Relaxed crystal structures

Mn2FeGa3 (C2/m), relaxed in r2SCAN:
{"group": "C2/m", "cell": {"a": 8.37, "b": 3.857, "c": 5.335, "beta": 107.31}, "sites": [["Mn", "4i", 0.342, 0, 0.6729], ["Fe", "2a", 0, 0, 0], ["Ga", "2c", 0, 0, 0.5], ["Ga", "4i", 0.3291, 0, 0.165]]}

Mn2FeGe3 (Cmmm), relaxed in r2SCAN:
{"group": "Cmmm", "cell": {"a": 5.057, "b": 8.614, "c": 4.094}, "sites": [["Mn", "4e", 0.25, 0.25, 0], ["Fe", "2a", 0, 0, 0], ["Ge", "2b", 0.5, 0, 0], ["Ge", "4j", 0, 0.1654, 0.5]]}

Mn2FeGe3 (P212121), relaxed in r2SCAN:
{"group": "P2_12_12_1", "cell": {"a": 4.808, "b": 4.78, "c": 14.311}, "sites": [["Mn", "4a", 0.1519, 0.144, 0.0464], ["Fe", "4a", 0.1177, 0.1405, 0.3785], ["Mn", "4a", 0.1442, 0.1266, 0.7142], ["Ge", "4a", 0.8384, 0.8545, 0.2797], ["Ge", "4a", 0.8309, 0.8407, 0.6147], ["Ge", "4a", 0.8616, 0.8373, 0.9486]]}

Mn2Co3Si (P63/mmc), relaxed in r2SCAN:
{"group": "P6_3/mmc", "cell": {"a": 4.707, "c": 7.61}, "sites": [["Mn", "4f", "1/3", "2/3", 0.0644], ["Si", "2a", 0, 0, 0], ["Co", "6h", 0.8288, 0.6576, 0.25]]}

Ti3Mn2Hg (P4/mmm), relaxed in r2SCAN:
{"group": "P4/mmm", "cell": {"a": 3.088, "c": 10.101}, "sites": [["Ti", "1a", 0, 0, 0], ["Ti", "2g", 0, 0, 0.3049], ["Mn", "2h", 0.5, 0.5, 0.1504], ["Hg", "1d", 0.5, 0.5, 0.5]]}

Ti3Mn2In (P3m1), relaxed in r2SCAN:
{"group": "P3m1", "cell": {"a": 4.547, "c": 5.579}, "sites": [["In", "1a", 0, 0, 0], ["Ti", "1c", "2/3", "1/3", 0.2036], ["Ti", "1b", "1/3", "2/3", 0.3428], ["Mn", "1a", 0, 0, 0.5115], ["Ti", "1c", "2/3", "1/3", 0.6946], ["Mn", "1b", "1/3", "2/3", 0.8243]]}
